Relaxed structures: C2/m TaSb2(001) on Imma Zn2SnO4(100) [spinel (110)]

6 cells of TaSb2(001) on 2 of Zn2SnO4(100), with [1-10] along [011]; the film is strained by −0.9% and −3.4% in the plane and +1.5% along its normal. The learned potential PET-MAD placed the film on the substrate, for up to three pairs of terminations. DFT then relaxed up to 6 Å on each side of the interface, with the rest of the substrate held and the rest of the film rigid, and the same atoms of each slab alone.

The interface (128 O, 48 Sb, 32 Sn, 24 Ta and 64 Zn atoms), relaxed in r2SCAN+rVV10:
296
Lattice="6.236 8.6596 0 -6.236 8.6596 0 0 0 53.76" pbc="T T F"
O -0.198 6.796 7.279
O -0.198 15.455 7.279
O 0.669 1.798 7.473
O 0.669 10.458 7.473
Sn -6.098 8.655 7.912
Sn 0.138 8.655 7.912
Zn 0.736 5.498 8.068
Zn 0.736 14.158 8.068
O -1.482 8.602 9.071
O 4.754 8.602 9.071
O 1.516 4.312 9.196
O -4.58 8.512 9.175
O 1.656 8.512 9.175
Zn -4.588 10.564 9.154
Zn 1.648 10.564 9.154
O 1.516 12.971 9.196
O -1.518 4.628 9.263
O -1.518 13.288 9.263
Zn -1.608 6.718 9.363
Zn 4.628 6.718 9.363
O -3.202 10.971 10.506
O 3.034 10.971 10.506
O 0.119 2.265 10.626
Sn -3.102 4.346 10.559
Zn -1.551 9.839 10.573
Zn 4.685 9.839 10.573
O 0.119 10.924 10.626
Sn -3.102 13.005 10.559
Sn -0.035 4.283 10.678
O -0.06 6.345 10.709
O -3.046 6.373 10.709
O 3.19 6.373 10.709
Zn -4.68 7.447 10.736
Zn 1.556 7.447 10.736
Sn -0.035 12.943 10.678
O -0.06 15.005 10.709
O 1.583 4.298 12.008
O 1.583 12.958 12.008
Zn 1.571 2.182 12.14
O -1.594 4.304 12.051
Zn 1.571 10.842 12.14
O -1.594 12.963 12.051
Zn -1.556 6.451 12.187
O -1.563 8.648 12.243
O 4.673 8.648 12.243
Zn -1.556 15.111 12.187
O -4.673 8.707 12.274
O 1.563 8.707 12.274
Sn 0 0 13.641
O 0.106 2.038 13.641
Zn -1.559 3.108 13.641
Zn 1.559 5.552 13.641
O -3.013 6.622 13.641
O -0.106 6.622 13.641
O 3.224 6.622 13.641
Sn -3.118 8.66 13.641
Sn 0 8.66 13.641
Sn 3.118 8.66 13.641
O -3.224 10.698 13.641
O 0.106 10.698 13.641
O 3.012 10.698 13.641
Zn -1.559 11.768 13.641
Zn 1.559 14.211 13.641
O -0.106 15.281 13.641
O -4.677 8.665 15.04
O -1.559 8.654 15.04
O 1.559 8.665 15.04
O 4.677 8.654 15.04
Zn 1.559 2.165 15.137
Zn -1.559 6.495 15.137
Zn 4.677 6.495 15.137
Zn 1.559 10.825 15.137
O -1.559 4.335 15.234
O 1.559 4.324 15.234
O -1.559 12.995 15.234
O 1.559 12.984 15.234
O 0.106 2.292 16.633
Sn -3.118 4.33 16.633
Sn 0 4.33 16.633
Sn 3.118 4.33 16.633
O -3.013 6.368 16.633
O -0.105 6.368 16.633
O 3.224 6.368 16.633
Zn -4.677 7.438 16.633
Zn 1.559 7.438 16.633
Zn -1.559 9.882 16.633
Zn 4.677 9.882 16.633
O -3.224 10.951 16.633
O 0.105 10.951 16.633
O 3.013 10.951 16.633
Sn 0 12.989 16.633
O -0.105 15.027 16.633
O -1.559 4.335 18.032
O 1.559 4.324 18.032
O -1.559 12.995 18.032
O 1.559 12.984 18.032
Zn 1.559 2.165 18.129
Zn -1.559 6.495 18.129
Zn 4.677 6.495 18.129
Zn 1.559 10.825 18.129
O -4.677 8.665 18.226
O -1.559 8.654 18.226
O 1.559 8.665 18.226
O 4.677 8.654 18.226
Sn 0 0 19.625
O 0.106 2.038 19.625
Zn -1.559 3.108 19.625
Zn 1.559 5.552 19.625
O -3.013 6.622 19.625
O -0.106 6.622 19.625
O 3.224 6.622 19.625
Sn -3.118 8.66 19.625
Sn 0 8.66 19.625
Sn 3.118 8.66 19.625
O -3.224 10.698 19.625
O 0.106 10.698 19.625
O 3.012 10.698 19.625
Zn -1.559 11.768 19.625
Zn 1.559 14.211 19.625
O -0.106 15.281 19.625
O -4.677 8.665 21.024
O -1.559 8.654 21.024
O 1.559 8.665 21.024
O 4.677 8.654 21.024
Zn 1.559 2.165 21.121
Zn -1.559 6.495 21.121
Zn 4.677 6.495 21.121
Zn 1.559 10.825 21.121
O -1.559 4.335 21.218
O 1.559 4.324 21.218
O -1.559 12.995 21.218
O 1.559 12.984 21.218
O 0.106 2.292 22.617
Sn -3.118 4.33 22.617
Sn 0 4.33 22.617
Sn 3.118 4.33 22.617
O -3.013 6.368 22.617
O -0.105 6.368 22.617
O 3.224 6.368 22.617
Zn -4.677 7.438 22.617
Zn 1.559 7.438 22.617
Zn -1.559 9.882 22.617
Zn 4.677 9.882 22.617
O -3.224 10.951 22.617
O 0.105 10.951 22.617
O 3.013 10.951 22.617
Sn 0 12.989 22.617
O -0.105 15.027 22.617
O -1.559 4.335 24.016
O 1.559 4.324 24.016
O -1.559 12.995 24.016
O 1.559 12.984 24.016
Zn 1.559 2.165 24.113
Zn -1.559 6.495 24.113
Zn 4.677 6.495 24.113
Zn 1.559 10.825 24.113
O -4.677 8.665 24.21
O -1.559 8.654 24.21
O 1.559 8.665 24.21
O 4.677 8.654 24.21
Sn 0 0 25.61
O 0.106 2.038 25.61
Zn -1.559 3.108 25.61
Zn 1.559 5.552 25.61
O -3.013 6.622 25.61
O -0.106 6.622 25.61
O 3.224 6.622 25.61
Sn -3.118 8.66 25.61
Sn 0 8.66 25.61
Sn 3.118 8.66 25.61
O -3.224 10.698 25.61
O 0.106 10.698 25.61
O 3.012 10.698 25.61
Zn -1.559 11.768 25.61
Zn 1.559 14.211 25.61
O -0.106 15.281 25.61
Zn -1.59 6.409 27.032
O -1.563 8.639 26.987
O 4.667 8.63 26.994
O -4.664 8.69 26.999
O 1.559 8.713 26.969
Zn 1.576 10.938 27.037
Zn 4.652 6.46 27.1
Zn -4.631 10.819 27.122
O -1.613 4.288 27.209
O 1.609 4.278 27.212
O -1.593 13.001 27.244
O 1.589 13.016 27.26
Zn 1.582 7.373 28.425
Sn 0.001 4.239 28.497
O -0.043 6.3 28.459
Zn -1.606 9.91 28.539
O 0.023 11.02 28.527
O 0.054 2.188 28.63
O -2.985 6.368 28.619
O 3.216 6.353 28.636
Sn -0.014 13.06 28.615
O -0.037 15.11 28.596
Sn -3.104 4.335 28.747
Zn -4.618 7.515 28.654
Zn 4.615 9.777 28.665
O -3.247 10.974 28.741
O 2.989 10.961 28.685
Sn 3.114 4.34 28.782
Zn -1.372 6.788 29.778
Zn 1.354 10.442 29.78
O 1.446 8.537 29.941
O 1.405 4.184 30.033
O -1.424 4.456 29.974
O -1.451 8.718 30.05
O 1.517 12.987 30.029
O -1.495 13.259 30.048
Zn -1.394 15.333 30.045
Zn -4.832 10.6 30.1
O 4.457 8.559 30.17
O -4.458 8.675 30.204
Sn 2.805 8.363 31.322
Sn -2.841 8.657 31.422
Zn -0.08 4.605 31.487
O -2.083 6.634 31.702
O 1.39 10.655 31.736
Zn 0.964 12.925 31.85
O 1.388 2.169 32.299
O -1.444 15.148 32.455
Ta -1.827 6.203 33.523
Ta -4.214 9.43 33.649
Ta 1.22 10.636 33.573
Ta -0.939 13.7 33.599
Ta 0.258 3.145 33.652
Ta 3.436 7.469 33.737
Sb -4.693 6.565 34.039
Sb 0.54 7.882 34.065
Sb -1.62 10.886 34.071
Sb 3.635 12.199 34.051
Sb 2.475 4.914 34.233
Sb 5.557 9.266 34.306
Sb -2.357 8.105 35.673
Sb -0.311 5.184 35.798
Sb 2.786 9.531 35.811
Sb 0.738 12.451 35.797
Sb -4.456 10.989 35.946
Sb -1.289 15.263 35.954
Ta -3.134 5.424 36.321
Ta 2.098 6.802 36.337
Ta -0.008 9.748 36.346
Ta -1.042 2.505 36.377
Ta -5.172 8.277 36.373
Ta -2.079 12.604 36.387
Sb 2.392 4.86 38.378
Sb 0.314 7.747 38.378
Sb 5.51 9.19 38.378
Sb -1.765 10.633 38.378
Sb 3.432 12.076 38.378
Sb 1.353 14.963 38.378
Sb 0.148 3.374 38.876
Sb -1.931 6.26 38.876
Sb 3.266 7.703 38.876
Sb -4.01 9.147 38.876
Sb 1.187 10.59 38.876
Sb -0.892 13.476 38.876
Ta 0.465 1.403 40.883
Ta -1.613 4.29 40.883
Ta 3.584 5.733 40.883
Ta -3.692 7.176 40.883
Ta 1.505 8.62 40.883
Ta -0.574 11.506 40.883
Sb 0.758 5.899 41.467
Sb -1.321 8.785 41.467
Sb 3.876 10.229 41.467
Sb -3.399 11.672 41.467
Sb 1.797 13.115 41.467
Sb -0.281 16.002 41.467
Sb -0.017 3.224 43.115
Sb -2.096 6.111 43.115
Sb 3.101 7.554 43.115
Sb -4.175 8.998 43.115
Sb 1.022 10.441 43.115
Sb -1.057 13.327 43.115
Ta 2.349 4.851 43.659
Ta 0.27 7.738 43.659
Ta 5.467 9.181 43.659
Ta -1.808 10.624 43.659
Ta 3.388 12.068 43.659
Ta 1.31 14.954 43.659
Sb 0.515 5.728 45.671
Sb -1.564 8.614 45.671
Sb 3.633 10.058 45.671
Sb -3.643 11.501 45.671
Sb 1.554 12.944 45.671
Sb -0.525 15.831 45.671
Sb 0.202 1.232 46.378
Sb -1.877 4.118 46.378
Sb 3.32 5.561 46.378
Sb -3.955 7.005 46.378
Sb 1.241 8.448 46.378
Sb -0.837 11.335 46.378

The strained slab of C2/m TaSb2(001) alone (48 Sb and 24 Ta atoms), relaxed in r2SCAN+rVV10:
72
Lattice="6.236 8.6596 0 -6.236 8.6596 0 0 0 25.6" pbc="T T F"
Sb 2.384 4.95 6.439
Sb 0.306 7.837 6.439
Sb 5.502 9.28 6.438
Sb -1.773 10.723 6.438
Sb 3.424 12.166 6.438
Sb 1.345 15.053 6.438
Ta -0.029 3.3 6.599
Ta -2.107 6.187 6.599
Ta 3.09 7.63 6.599
Ta -4.186 9.073 6.599
Ta 1.011 10.517 6.599
Ta -1.068 13.403 6.599
Sb -0.332 5.268 8.528
Sb -2.411 8.155 8.528
Sb 2.786 9.598 8.528
Sb -4.49 11.041 8.528
Sb 0.707 12.484 8.528
Sb -1.372 15.371 8.528
Ta -1.09 2.547 8.952
Ta -3.169 5.434 8.952
Ta 2.028 6.877 8.952
Ta -5.247 8.321 8.952
Ta -0.051 9.764 8.952
Ta -2.129 12.65 8.952
Sb 2.339 4.902 11.028
Sb 0.26 7.789 11.028
Sb 5.457 9.232 11.028
Sb -1.818 10.676 11.028
Sb 3.378 12.119 11.028
Sb 1.3 15.005 11.028
Sb 0.094 3.416 11.526
Sb -1.984 6.303 11.526
Sb 3.212 7.746 11.526
Sb -4.063 9.189 11.526
Sb 1.134 10.632 11.526
Sb -0.945 13.519 11.526
Ta 0.412 1.446 13.534
Ta -1.667 4.332 13.534
Ta 3.53 5.776 13.534
Ta -3.745 7.219 13.534
Ta 1.451 8.662 13.534
Ta -0.627 11.549 13.534
Sb 0.705 5.941 14.117
Sb -1.374 8.828 14.117
Sb 3.823 10.271 14.117
Sb -3.453 11.714 14.117
Sb 1.744 13.158 14.117
Sb -0.335 16.044 14.117
Sb -0.071 3.267 15.766
Sb -2.15 6.154 15.766
Sb 3.047 7.597 15.766
Sb -4.228 9.04 15.766
Sb 0.968 10.483 15.766
Sb -1.11 13.37 15.766
Ta 2.296 4.894 16.309
Ta 0.217 7.78 16.309
Ta 5.414 9.224 16.309
Ta -1.862 10.667 16.309
Ta 3.335 12.11 16.309
Ta 1.256 14.997 16.309
Sb 0.461 5.77 18.322
Sb -1.617 8.657 18.322
Sb 3.579 10.1 18.322
Sb -3.696 11.543 18.322
Sb 1.5 12.987 18.322
Sb -0.578 15.873 18.322
Sb 0.149 1.274 19.028
Sb -1.93 4.161 19.028
Sb 3.267 5.604 19.028
Sb -4.009 7.047 19.028
Sb 1.188 8.49 19.028
Sb -0.891 11.377 19.028

The interface (128 O, 48 Sb, 32 Sn, 24 Ta and 64 Zn atoms), relaxed in r2SCAN+rVV10:
296
Lattice="6.236 8.6596 0 -6.236 8.6596 0 0 0 51.2" pbc="T T F"
O -1.558 8.449 6.549
O 4.678 8.449 6.549
O -4.677 8.485 6.592
O 1.559 8.485 6.592
Zn -1.557 6.546 6.754
Zn 4.679 6.546 6.754
Sn 0.044 0.073 7.827
Sn -3.16 8.733 7.825
Sn 0.044 8.733 7.827
Sn 3.076 8.733 7.825
O -3.004 6.504 7.972
O -0.112 6.5 7.972
O 3.232 6.504 7.972
O -0.112 15.16 7.972
O 0.079 2.069 8.059
O -3.196 10.73 8.058
O 0.079 10.729 8.059
O 3.04 10.73 8.058
Zn 1.561 5.753 8.34
Zn 1.561 14.412 8.34
Zn -1.557 2.835 8.418
Zn -1.557 11.495 8.418
O -4.676 8.603 9.346
O -1.558 8.624 9.303
O 1.56 8.603 9.346
O 4.678 8.624 9.303
Zn -4.675 10.802 9.413
Zn 1.561 10.802 9.413
O 1.56 4.321 9.63
O -1.559 4.372 9.63
Zn -1.56 6.604 9.575
Zn 4.676 6.604 9.575
O -1.559 13.031 9.63
O 1.56 12.981 9.63
Zn -1.56 9.83 10.942
Zn 4.676 9.83 10.942
O 0.1 2.283 11.005
Sn -0.002 4.318 11.022
O -3.027 6.367 11.007
O -0.093 6.367 11.005
O 3.209 6.367 11.007
Zn -4.677 7.493 10.977
Zn 1.559 7.493 10.977
O -3.221 10.943 11.005
O 0.1 10.943 11.005
O 3.015 10.943 11.005
Sn -3.116 12.978 11.023
Sn -0.002 12.977 11.022
Sn 3.12 12.978 11.023
O -0.093 15.026 11.005
O -1.559 4.335 12.405
O 1.559 4.324 12.405
O -1.559 12.995 12.405
O 1.559 12.984 12.405
Zn 1.559 2.165 12.502
Zn -1.559 6.495 12.502
Zn 4.677 6.495 12.502
Zn 1.559 10.825 12.502
O -4.677 8.665 12.599
O -1.559 8.654 12.599
O 1.559 8.665 12.599
O 4.677 8.654 12.599
Sn 0 0 13.998
O 0.106 2.038 13.998
Zn -1.559 3.108 13.998
Zn 1.559 5.552 13.998
O -3.013 6.622 13.998
O -0.106 6.622 13.998
O 3.224 6.622 13.998
Sn -3.118 8.66 13.998
Sn 0 8.66 13.998
Sn 3.118 8.66 13.998
O -3.224 10.698 13.998
O 0.106 10.698 13.998
O 3.012 10.698 13.998
Zn -1.559 11.768 13.998
Zn 1.559 14.211 13.998
O -0.106 15.281 13.998
O -4.677 8.665 15.397
O -1.559 8.654 15.397
O 1.559 8.665 15.397
O 4.677 8.654 15.397
Zn 1.559 2.165 15.494
Zn -1.559 6.495 15.494
Zn 4.677 6.495 15.494
Zn 1.559 10.825 15.494
O -1.559 4.335 15.591
O 1.559 4.324 15.591
O -1.559 12.995 15.591
O 1.559 12.984 15.591
O 0.106 2.292 16.99
Sn -3.118 4.33 16.99
Sn 0 4.33 16.99
Sn 3.118 4.33 16.99
O -3.013 6.368 16.99
O -0.105 6.368 16.99
O 3.224 6.368 16.99
Zn -4.677 7.438 16.99
Zn 1.559 7.438 16.99
Zn -1.559 9.882 16.99
Zn 4.677 9.882 16.99
O -3.224 10.951 16.99
O 0.105 10.951 16.99
O 3.013 10.951 16.99
Sn 0 12.989 16.99
O -0.105 15.027 16.99
O -1.559 4.335 18.389
O 1.559 4.324 18.389
O -1.559 12.995 18.389
O 1.559 12.984 18.389
Zn 1.559 2.165 18.486
Zn -1.559 6.495 18.486
Zn 4.677 6.495 18.486
Zn 1.559 10.825 18.486
O -4.677 8.665 18.583
O -1.559 8.654 18.583
O 1.559 8.665 18.583
O 4.677 8.654 18.583
Sn 0 0 19.982
O 0.106 2.038 19.982
Zn -1.559 3.108 19.982
Zn 1.559 5.552 19.982
O -3.013 6.622 19.982
O -0.106 6.622 19.982
O 3.224 6.622 19.982
Sn -3.118 8.66 19.982
Sn 0 8.66 19.982
Sn 3.118 8.66 19.982
O -3.224 10.698 19.982
O 0.106 10.698 19.982
O 3.012 10.698 19.982
Zn -1.559 11.768 19.982
Zn 1.559 14.211 19.982
O -0.106 15.281 19.982
O -4.677 8.665 21.382
O -1.559 8.654 21.382
O 1.559 8.665 21.382
O 4.677 8.654 21.382
Zn 1.559 2.165 21.479
Zn -1.559 6.495 21.479
Zn 4.677 6.495 21.479
Zn 1.559 10.825 21.479
O -1.559 4.335 21.576
O 1.559 4.324 21.576
O -1.559 12.995 21.576
O 1.559 12.984 21.576
O 0.106 2.292 22.975
Sn -3.118 4.33 22.975
Sn 0 4.33 22.975
Sn 3.118 4.33 22.975
O -3.013 6.368 22.975
O -0.105 6.368 22.975
O 3.224 6.368 22.975
Zn -4.677 7.438 22.975
Zn 1.559 7.438 22.975
Zn -1.559 9.882 22.975
Zn 4.677 9.882 22.975
O -3.224 10.951 22.975
O 0.105 10.951 22.975
O 3.013 10.951 22.975
Sn 0 12.989 22.975
O -0.105 15.027 22.975
O -1.559 4.335 24.374
O 1.559 4.324 24.374
O -1.559 12.995 24.374
O 1.559 12.984 24.374
Zn 1.559 2.165 24.471
Zn -1.559 6.495 24.471
Zn 4.677 6.495 24.471
Zn 1.559 10.825 24.471
O -4.677 8.665 24.568
O -1.559 8.654 24.568
O 1.559 8.665 24.568
O 4.677 8.654 24.568
Zn -1.605 3.043 25.846
O 0.055 2.018 25.914
Zn 1.538 5.598 25.923
O -2.999 6.611 25.944
O -0.115 6.638 25.895
O 3.229 6.617 25.948
O -3.16 10.712 25.858
O 0.077 10.713 25.941
Sn -6.205 8.627 25.99
Sn 3.098 8.641 25.958
Sn -3.116 8.658 25.965
Sn -0.014 8.662 25.968
O 2.975 10.673 26.048
Zn -1.559 11.818 26.004
Zn 1.595 14.199 26.059
O -0.122 15.245 26.114
O -4.651 8.765 27.311
Zn -4.603 10.859 27.269
O 1.641 4.272 27.407
O 4.657 8.615 27.391
O -1.559 8.708 27.38
O 1.559 8.704 27.367
Zn 1.415 10.814 27.409
Zn 4.564 6.458 27.501
Zn -1.552 6.627 27.511
O -1.695 3.981 27.603
O 1.597 12.832 27.686
O -1.43 13.046 27.683
O -0.003 6.266 28.609
Sn 0.018 4.282 28.66
O -3.048 6.329 28.727
Zn 4.747 9.998 28.692
O 0.183 2.205 28.84
O -3.224 11.033 28.772
O 3.193 6.327 28.944
Sn 3.061 4.36 28.99
Sn -3.036 4.399 29.082
Zn 1.486 7.371 29.138
O 0.202 10.792 29.098
Sn 0.06 12.874 29.104
Zn -1.79 9.71 29.223
Zn -3.549 7.756 29.807
O 3.44 10.87 29.854
O -0.091 14.79 29.945
Zn -4.598 10.149 29.985
O 1.299 4.32 30.248
O -1.329 4.444 30.267
Zn 1.263 9.608 30.281
O -1.609 12.568 30.33
O 1.702 13.16 30.389
Ta 0.786 14.829 31.622
Ta -0.123 4.79 31.791
Ta 3.623 10.397 31.766
Ta 1.821 7.674 32.037
Ta -3.375 9.067 32.034
Ta -1.494 11.794 32.067
Sb 0.336 2.023 32.412
Sb 4.612 7.819 32.384
Sb -2.618 6.335 32.462
Sb -0.59 9.16 32.5
Sb 2.578 4.951 32.644
Sb 1.339 12.041 32.57
Sb -1.938 3.634 33.944
Sb 0.183 6.538 34.131
Sb -5.052 7.959 34.053
Sb -0.841 13.795 34.063
Sb 2.231 9.468 34.184
Sb -3.03 10.83 34.233
Ta 1.951 13.951 34.643
Ta 0.872 3.84 34.652
Ta 3.008 6.785 34.707
Ta -2.224 8.145 34.669
Ta 5.047 9.613 34.662
Ta -0.19 11.049 34.74
Sb 0.589 1.863 36.699
Sb 2.668 4.749 36.699
Sb -2.529 6.192 36.699
Sb 4.747 7.636 36.699
Sb -0.45 9.079 36.699
Sb 1.629 11.966 36.699
Sb -0.284 4.706 37.196
Sb 1.794 7.592 37.196
Sb -3.402 9.036 37.196
Sb 3.873 10.479 37.196
Sb -1.324 11.922 37.196
Sb 0.755 14.809 37.196
Ta -0.602 2.736 39.204
Ta 1.477 5.622 39.204
Ta -3.72 7.066 39.204
Ta 3.555 8.509 39.204
Ta -1.641 9.952 39.204
Ta 0.437 12.839 39.204
Sb -2.973 4.345 39.788
Sb -0.894 7.231 39.788
Sb -6.091 8.674 39.788
Sb 1.184 10.118 39.788
Sb -4.013 11.561 39.788
Sb -1.934 14.448 39.788
Sb -0.119 4.557 41.436
Sb 1.96 7.444 41.436
Sb -3.237 8.887 41.436
Sb 4.038 10.33 41.436
Sb -1.158 11.773 41.436
Sb 0.92 14.66 41.436
Ta 0.632 1.854 41.98
Ta 2.711 4.741 41.98
Ta -2.486 6.184 41.98
Ta 4.79 7.627 41.98
Ta -0.407 9.07 41.98
Ta 1.672 11.957 41.98
Sb -2.73 4.174 43.992
Sb -0.651 7.06 43.992
Sb -5.848 8.504 43.992
Sb 1.427 9.947 43.992
Sb -3.769 11.39 43.992
Sb -1.691 14.277 43.992
Sb -0.338 2.564 44.699
Sb 1.74 5.451 44.699
Sb -3.457 6.894 44.699
Sb 3.819 8.337 44.699
Sb -1.378 9.78 44.699
Sb 0.701 12.667 44.699
